Relaxed crystal structures

BaSr2S3 (I4/mmm), relaxed in r2SCAN:
{"group": "I4/mmm", "cell": {"a": 4.379, "c": 18.508}, "sites": [["Ba", "2a", 0, 0, 0], ["Sr", "4e", 0, 0, 0.3317], ["S", "4e", 0, 0, 0.1706], ["S", "2b", 0, 0, 0.5]]}

Ba2SeS (R-3m), relaxed in r2SCAN:
{"group": "R-3m", "cell": {"a": 4.62, "c": 22.649}, "sites": [["Ba", "6c", 0, 0, 0.2527], ["S", "3a", 0, 0, 0], ["Se", "3b", 0, 0, 0.5]]}
